Relaxed structures from a DFT study of HNCO adsorbed on α-cristobalite SiO2(101) with 4.9 single silanols per nm²

They can include metastable forms and reference structures, such as a clean host or a free molecule. Learned potentials proposed many of the starting structures, and made any amorphous part.

A slab (CH17NO65Si32), relaxed in r2SCAN+rVV10 with the first 40 atoms held:
116
Lattice="12.8567 0 0 -2.0524 12.6918 0 0 0 29" pbc="T T F"
H 7.08 2.814 5
H 3.353 5.987 5
H -0.375 9.16 5
H 8.755 12.333 5
H 1.73 0.184 5.474
H 10.859 3.357 5.474
H 7.132 6.53 5.474
H 3.405 9.703 5.474
O 5.86 1.102 6.332
O 2.133 4.275 6.332
O 11.262 7.448 6.332
O 7.535 10.621 6.332
Si 6.589 2.542 6.355
Si 2.862 5.715 6.355
Si -0.866 8.888 6.355
Si 8.264 12.061 6.355
Si 2.254 0.294 6.843
O 9.267 0.518 6.773
Si 11.383 3.467 6.843
O 5.539 3.691 6.773
Si 7.656 6.64 6.843
O 1.812 6.864 6.773
Si 3.929 9.813 6.843
O 10.941 10.037 6.773
O 0 2.816 6.898
O 9.129 5.989 6.898
O 5.402 9.162 6.898
O 1.675 12.335 6.898
Si 5.232 0.017 7.345
O 2.383 1.84 7.29
Si 1.505 3.19 7.345
O 11.512 5.013 7.29
Si 10.634 6.363 7.345
O 7.785 8.186 7.29
Si 6.907 9.536 7.345
O 4.058 11.358 7.29
O 7.806 2.577 7.414
O 4.078 5.75 7.414
O 0.351 8.923 7.414
O 9.48 12.096 7.414
Si 10.78 11.24 7.846
Si 9.106 1.718 7.854
O 10.407 2.675 7.863
Si 5.377 4.892 7.855
O 6.679 5.848 7.864
Si 1.648 8.064 7.854
O 2.952 9.019 7.864
O -0.772 12.192 7.865
O 5.26 0.65 8.828
O 1.539 3.842 8.818
O 10.638 7.002 8.827
O 6.933 10.16 8.831
O 10.583 10.667 9.343
O 8.928 1.136 9.351
O 5.181 4.325 9.355
O 1.433 7.505 9.354
O 0.086 2.176 10.22
Si 4.61 0.42 10.28
Si 0.863 3.597 10.257
O 9.187 5.359 10.272
Si 9.981 6.769 10.28
O 5.434 8.548 10.28
Si 6.261 9.941 10.276
O 1.787 11.687 10.29
O 3.584 1.622 10.603
O -0.155 4.802 10.588
O 8.975 7.99 10.619
O 5.275 11.178 10.591
Si 9.416 1.361 10.882
Si 5.659 4.531 10.891
Si 1.921 7.683 10.889
Si 11.088 10.887 10.863
O 10.891 0.753 11.123
O 7.127 3.909 11.118
O 3.392 7.055 11.082
O -0.31 10.236 11.086
O 9.519 2.929 11.238
O -1.63 12.45 11.238
O 5.77 6.096 11.276
O 2.051 9.244 11.302
O 5.774 0.451 11.403
Si 12.437 1.134 11.36
O 2.02 3.607 11.388
Si 8.669 4.295 11.389
O 11.153 6.784 11.391
Si 4.926 7.465 11.383
O 7.419 9.934 11.407
Si 1.229 10.632 11.381
Si 3.341 2.747 11.746
O 8.38 0.575 11.845
O 4.609 3.744 11.84
Si -0.395 5.906 11.756
O 0.877 6.905 11.849
Si 8.774 9.129 11.753
O 10.037 10.131 11.833
Si 5.051 12.284 11.756
O -0.191 1.817 12.822
O 1.454 11.353 12.829
O 8.835 4.929 12.871
O 5.197 8.05 12.874
H 5.012 8.977 13.059
H 0.717 1.792 13.156
O 2.986 2.016 13.159
H 9.732 5.036 13.21
O -0.736 5.155 13.155
O 8.674 8.472 13.243
O 4.814 11.511 13.17
H 3.388 1.156 13.32
H -0.421 4.251 13.267
H 7.914 7.91 13.43
H 3.905 11.538 13.488
H 1.041 10.881 13.573
H 10.265 8.225 14.068
N 11.219 8.174 14.434
C -0.802 9.024 14.512
O 0.107 9.759 14.661

A slab (CH17NO65Si32), relaxed in r2SCAN+rVV10 with the first 40 atoms held:
116
Lattice="12.8567 0 0 -2.0524 12.6918 0 0 0 29" pbc="T T F"
H 7.08 2.814 5
H 3.353 5.987 5
H -0.375 9.16 5
H 8.755 12.333 5
H 1.73 0.184 5.474
H 10.859 3.357 5.474
H 7.132 6.53 5.474
H 3.405 9.703 5.474
O 5.86 1.102 6.332
O 2.133 4.275 6.332
O 11.262 7.448 6.332
O 7.535 10.621 6.332
Si 6.589 2.542 6.355
Si 2.862 5.715 6.355
Si -0.866 8.888 6.355
Si 8.264 12.061 6.355
Si 2.254 0.294 6.843
O 9.267 0.518 6.773
Si 11.383 3.467 6.843
O 5.539 3.691 6.773
Si 7.656 6.64 6.843
O 1.812 6.864 6.773
Si 3.929 9.813 6.843
O 10.941 10.037 6.773
O 0 2.816 6.898
O 9.129 5.989 6.898
O 5.402 9.162 6.898
O 1.675 12.335 6.898
Si 5.232 0.017 7.345
O 2.383 1.84 7.29
Si 1.505 3.19 7.345
O 11.512 5.013 7.29
Si 10.634 6.363 7.345
O 7.785 8.186 7.29
Si 6.907 9.536 7.345
O 4.058 11.358 7.29
O 7.806 2.577 7.414
O 4.078 5.75 7.414
O 0.351 8.923 7.414
O 9.48 12.096 7.414
Si 9.107 1.72 7.847
Si 1.651 8.065 7.843
O 10.408 2.676 7.864
Si 5.378 4.891 7.851
O 6.678 5.85 7.863
O 2.952 9.021 7.864
Si 10.777 11.236 7.851
O -0.775 12.19 7.863
O 5.266 0.637 8.835
O 1.499 3.828 8.832
O 10.671 7.017 8.817
O 6.917 10.179 8.826
O 8.923 1.143 9.342
O 5.2 4.311 9.349
O 1.472 7.459 9.328
O 10.561 10.644 9.337
O 9.22 5.356 10.224
Si 4.608 0.437 10.292
O 0.14 2.177 10.341
Si 0.891 3.608 10.311
Si 10.01 6.768 10.261
O 5.49 8.559 10.306
Si 6.28 9.974 10.29
O 1.694 11.762 10.299
O 3.643 1.69 10.606
O 8.986 7.969 10.601
O 5.282 11.189 10.64
O -0.129 4.809 10.68
Si 1.972 7.721 10.841
Si 9.45 1.368 10.856
Si 5.713 4.533 10.87
Si 11.089 10.837 10.856
O -0.303 10.185 11.023
O 10.905 0.714 11.069
O 7.183 3.91 11.096
O 3.428 7.075 11.108
O 9.589 2.937 11.213
O 5.84 6.108 11.211
O 2.12 9.295 11.151
O -1.625 12.399 11.226
Si 8.727 4.293 11.347
Si 1.22 10.624 11.348
O 5.765 0.42 11.423
Si 12.443 1.078 11.402
O 2.091 3.667 11.394
O 11.166 6.776 11.389
Si 4.971 7.455 11.367
O 7.463 9.983 11.393
Si 8.768 9.094 11.746
O 8.39 0.64 11.834
Si 3.4 2.795 11.764
Si -0.339 5.976 11.785
O 0.913 7.004 11.829
O 10.055 10.066 11.84
Si 5.075 12.322 11.786
O 4.675 3.789 11.86
O 8.934 4.96 12.822
O 1.411 11.214 12.847
O 12.549 1.637 12.915
O 5.11 8.038 12.891
O 3.056 2.08 13.181
H 9.796 4.822 13.232
H 6.009 8.2 13.208
O 8.396 8.376 13.162
H 0.568 1.851 13.257
O -0.563 5.329 13.254
H 8.764 7.5 13.321
O 4.875 11.657 13.252
H 3.496 1.249 13.389
H 1.822 10.61 13.482
H 3.579 8.608 13.811
H 5.647 11.616 13.818
H -0.061 5.723 13.977
N 2.646 8.751 14.213
C 1.918 7.859 14.579
O 1.125 7.097 14.976

A slab (CH17NO65Si32), relaxed in r2SCAN+rVV10 with the first 40 atoms held:
116
Lattice="12.8567 0 0 -2.0524 12.6918 0 0 0 29" pbc="T T F"
H 7.08 2.814 5
H 3.353 5.987 5
H -0.375 9.16 5
H 8.755 12.333 5
H 1.73 0.184 5.474
H 10.859 3.357 5.474
H 7.132 6.53 5.474
H 3.405 9.703 5.474
O 5.86 1.102 6.332
O 2.133 4.275 6.332
O 11.262 7.448 6.332
O 7.535 10.621 6.332
Si 6.589 2.542 6.355
Si 2.862 5.715 6.355
Si -0.866 8.888 6.355
Si 8.264 12.061 6.355
Si 2.254 0.294 6.843
O 9.267 0.518 6.773
Si 11.383 3.467 6.843
O 5.539 3.691 6.773
Si 7.656 6.64 6.843
O 1.812 6.864 6.773
Si 3.929 9.813 6.843
O 10.941 10.037 6.773
O 0 2.816 6.898
O 9.129 5.989 6.898
O 5.402 9.162 6.898
O 1.675 12.335 6.898
Si 5.232 0.017 7.345
O 2.383 1.84 7.29
Si 1.505 3.19 7.345
O 11.512 5.013 7.29
Si 10.634 6.363 7.345
O 7.785 8.186 7.29
Si 6.907 9.536 7.345
O 4.058 11.358 7.29
O 7.806 2.577 7.414
O 4.078 5.75 7.414
O 0.351 8.923 7.414
O 9.48 12.096 7.414
Si 9.106 1.716 7.85
O 10.404 2.678 7.864
Si 5.379 4.893 7.851
O 6.681 5.849 7.863
Si 1.651 8.064 7.852
O 2.952 9.02 7.863
Si 10.78 11.238 7.85
O -0.775 12.195 7.863
O 5.225 0.661 8.826
O 1.519 3.842 8.818
O 10.64 7.008 8.826
O 6.93 10.185 8.82
O 8.925 1.115 9.339
O 1.465 7.475 9.345
O 10.593 10.658 9.345
O 5.209 4.32 9.352
O 0.032 2.215 10.243
O 5.439 8.567 10.243
Si 4.571 0.463 10.288
Si 0.836 3.62 10.257
O 9.174 5.406 10.295
Si 9.977 6.815 10.278
Si 6.242 9.973 10.258
O 1.729 11.743 10.31
O 3.579 1.694 10.622
O -0.171 4.844 10.577
O 8.979 8.038 10.609
O 5.247 11.202 10.576
Si 9.4 1.352 10.869
Si 5.67 4.567 10.885
Si 1.941 7.713 10.877
Si 11.081 10.899 10.872
O 10.868 0.749 11.146
O 3.41 7.098 11.137
O -0.321 10.261 11.129
O 9.521 2.935 11.171
O 7.131 3.937 11.176
O 5.808 6.139 11.223
O 2.063 9.284 11.208
O -1.645 12.472 11.204
O 5.756 0.49 11.39
Si 12.416 1.142 11.37
O 1.99 3.641 11.386
Si 8.688 4.296 11.365
O 11.142 6.828 11.401
Si 4.951 7.501 11.37
O 7.395 9.988 11.394
Si 1.221 10.65 11.403
Si -0.392 5.956 11.735
Si 5.012 12.305 11.744
O 8.338 0.613 11.84
Si 3.331 2.82 11.768
O 4.603 3.823 11.842
O 0.884 6.942 11.834
Si 8.739 9.167 11.751
O 10.008 10.161 11.835
O -0.202 1.792 12.843
O 5.177 8.165 12.841
O 8.933 4.855 12.887
O 1.394 11.23 12.903
O -0.767 5.226 13.145
H 0.689 1.705 13.207
O 2.995 2.17 13.21
H 9.86 4.907 13.166
H 6.069 8.094 13.205
O 8.393 8.486 13.188
H 2.291 11.369 13.229
O 4.678 11.563 13.15
H 5.039 10.683 13.295
H -0.301 4.414 13.37
H 9.042 7.909 13.596
H 3.744 1.853 13.734
H 7.682 4.125 14.063
O 5.559 1.806 14.369
C 6.277 2.735 14.428
N 6.948 3.706 14.633

A slab (CH17NO65Si32), relaxed in r2SCAN+rVV10 with the first 40 atoms held:
116
Lattice="12.8567 0 0 -2.0524 12.6918 0 0 0 29" pbc="T T F"
H 7.08 2.814 5
H 3.353 5.987 5
H -0.375 9.16 5
H 8.755 12.333 5
H 1.73 0.184 5.474
H 10.859 3.357 5.474
H 7.132 6.53 5.474
H 3.405 9.703 5.474
O 5.86 1.102 6.332
O 2.133 4.275 6.332
O 11.262 7.448 6.332
O 7.535 10.621 6.332
Si 6.589 2.542 6.355
Si 2.862 5.715 6.355
Si -0.866 8.888 6.355
Si 8.264 12.061 6.355
Si 2.254 0.294 6.843
O 9.267 0.518 6.773
Si 11.383 3.467 6.843
O 5.539 3.691 6.773
Si 7.656 6.64 6.843
O 1.812 6.864 6.773
Si 3.929 9.813 6.843
O 10.941 10.037 6.773
O 0 2.816 6.898
O 9.129 5.989 6.898
O 5.402 9.162 6.898
O 1.675 12.335 6.898
Si 5.232 0.017 7.345
O 2.383 1.84 7.29
Si 1.505 3.19 7.345
O 11.512 5.013 7.29
Si 10.634 6.363 7.345
O 7.785 8.186 7.29
Si 6.907 9.536 7.345
O 4.058 11.358 7.29
O 7.806 2.577 7.414
O 4.078 5.75 7.414
O 0.351 8.923 7.414
O 9.48 12.096 7.414
Si 1.64 8.065 7.842
Si 10.786 11.241 7.846
Si 9.105 1.717 7.859
O 10.407 2.673 7.864
Si 5.375 4.894 7.853
O 6.682 5.843 7.867
O 2.957 9.005 7.869
O -0.773 12.2 7.86
O 5.273 0.652 8.824
O 1.558 3.838 8.817
O 10.648 6.974 8.838
O 6.953 10.126 8.855
O 1.329 7.5 9.321
O 10.642 10.659 9.339
O 8.915 1.139 9.356
O 5.151 4.367 9.368
O 0.136 2.103 10.169
O 5.596 8.354 10.224
O 1.909 11.542 10.212
Si 4.668 0.308 10.276
Si 0.908 3.522 10.253
O 9.307 5.265 10.317
Si 10.059 6.704 10.316
Si 6.353 9.799 10.317
O -0.127 4.695 10.632
O 3.595 1.449 10.668
O 9.045 7.892 10.708
O 5.291 10.949 10.718
O 3.399 6.939 10.776
Si 1.921 7.598 10.813
Si 9.428 1.282 10.891
Si 5.662 4.441 10.899
Si -1.695 10.863 10.859
O 7.153 3.867 11.017
O 10.924 0.703 11.057
O -0.222 10.234 11.084
O -1.574 12.426 11.249
Si 12.464 1.089 11.325
O 9.497 2.834 11.338
Si 4.871 7.345 11.256
O 2.125 9.131 11.301
O 5.854 0.336 11.368
O 2.082 3.506 11.365
Si 8.682 4.226 11.396
O 11.26 6.727 11.395
Si 1.33 10.549 11.363
O 5.724 5.985 11.455
O 7.482 9.774 11.471
O 8.439 0.414 11.832
Si 3.366 2.615 11.768
O 4.664 3.584 11.832
Si -0.322 5.818 11.783
O 0.981 6.784 11.837
Si 8.895 9.048 11.848
O 10.106 10.109 11.795
Si 5.087 12.143 11.807
O -0.207 1.819 12.771
N 4.727 8.147 12.789
H 4.063 8.916 12.784
O 1.557 11.246 12.816
O 8.677 4.885 12.877
H 2.469 11.286 13.144
H 0.669 1.737 13.173
O 2.989 1.959 13.207
O -0.634 5.113 13.207
O 4.659 11.528 13.24
H -0.434 4.173 13.289
H 9.515 5.13 13.284
O 8.937 8.475 13.343
H 3.367 1.1 13.42
H 6.334 6.551 13.361
H 8.186 7.991 13.712
H 5.17 10.841 13.72
C 5.662 8.328 13.77
O 6.519 7.299 13.955
O 5.761 9.321 14.459

A slab (CH17NO65Si32), relaxed in r2SCAN+rVV10 with the first 40 atoms held:
116
Lattice="12.8567 0 0 -2.0524 12.6918 0 0 0 29" pbc="T T F"
H 7.08 2.814 5
H 3.353 5.987 5
H -0.375 9.16 5
H 8.755 12.333 5
H 1.73 0.184 5.474
H 10.859 3.357 5.474
H 7.132 6.53 5.474
H 3.405 9.703 5.474
O 5.86 1.102 6.332
O 2.133 4.275 6.332
O 11.262 7.448 6.332
O 7.535 10.621 6.332
Si 6.589 2.542 6.355
Si 2.862 5.715 6.355
Si -0.866 8.888 6.355
Si 8.264 12.061 6.355
Si 2.254 0.294 6.843
O 9.267 0.518 6.773
Si 11.383 3.467 6.843
O 5.539 3.691 6.773
Si 7.656 6.64 6.843
O 1.812 6.864 6.773
Si 3.929 9.813 6.843
O 10.941 10.037 6.773
O 0 2.816 6.898
O 9.129 5.989 6.898
O 5.402 9.162 6.898
O 1.675 12.335 6.898
Si 5.232 0.017 7.345
O 2.383 1.84 7.29
Si 1.505 3.19 7.345
O 11.512 5.013 7.29
Si 10.634 6.363 7.345
O 7.785 8.186 7.29
Si 6.907 9.536 7.345
O 4.058 11.358 7.29
O 7.806 2.577 7.414
O 4.078 5.75 7.414
O 0.351 8.923 7.414
O 9.48 12.096 7.414
Si 5.374 4.892 7.845
Si 9.108 1.718 7.851
O 10.405 2.681 7.862
O 6.68 5.846 7.867
Si 1.653 8.064 7.853
O 2.953 9.023 7.866
Si 10.778 11.238 7.851
O -0.772 12.189 7.865
O 5.287 0.648 8.83
O 1.565 3.86 8.809
O 10.586 6.982 8.836
O 6.897 10.192 8.81
O 8.963 1.124 9.345
O 5.155 4.299 9.329
O 1.48 7.49 9.353
O 10.587 10.672 9.357
O 0.199 2.157 10.216
Si 4.701 0.412 10.309
Si 0.95 3.588 10.269
Si 6.359 10.004 10.312
O 1.907 11.667 10.333
Si 10.101 6.819 10.367
O 5.685 8.545 10.457
O 9.296 5.431 10.555
O 3.653 1.59 10.651
O -0.086 4.759 10.651
O 5.3 11.165 10.676
Si 5.75 4.467 10.821
O 9.115 8.04 10.771
Si -1.668 10.886 10.847
Si 9.518 1.349 10.852
O 7.221 3.812 10.91
Si 2.068 7.651 10.856
O 3.566 7.069 10.962
O -0.212 10.203 10.968
O 10.993 0.722 11.052
O 9.651 2.92 11.195
O 5.929 6.022 11.224
O -1.503 12.447 11.216
Si 12.531 1.11 11.337
O 11.409 6.897 11.302
O 2.156 9.209 11.291
O 7.641 10.194 11.279
O 5.875 0.477 11.417
O 2.135 3.613 11.369
Si 8.704 4.203 11.428
Si 5.082 7.388 11.42
Si 1.308 10.577 11.356
O 8.489 0.604 11.845
Si 3.439 2.748 11.763
O 4.741 3.708 11.836
Si -0.242 5.929 11.764
Si 8.865 9.274 11.783
Si 5.153 12.323 11.809
O 1.102 6.829 11.854
O 10.2 10.165 11.91
O -0.149 1.781 12.811
O 1.45 11.252 12.84
O 8.725 4.521 13.019
O 5.191 7.862 12.966
H 0.75 1.789 13.166
O 3.068 2.089 13.205
O -0.613 5.288 13.205
H -0.528 4.334 13.303
N 8.235 8.703 13.299
O 5.031 11.69 13.293
H 8.015 5.046 13.43
H 3.59 1.335 13.493
H 5.812 7.353 13.521
H 7.297 9.037 13.489
H 4.294 11.097 13.457
O 9.678 7.045 13.622
H 1.089 10.757 13.58
H 9.742 6.074 13.702
C 8.41 7.428 13.739
O 7.507 6.707 14.165
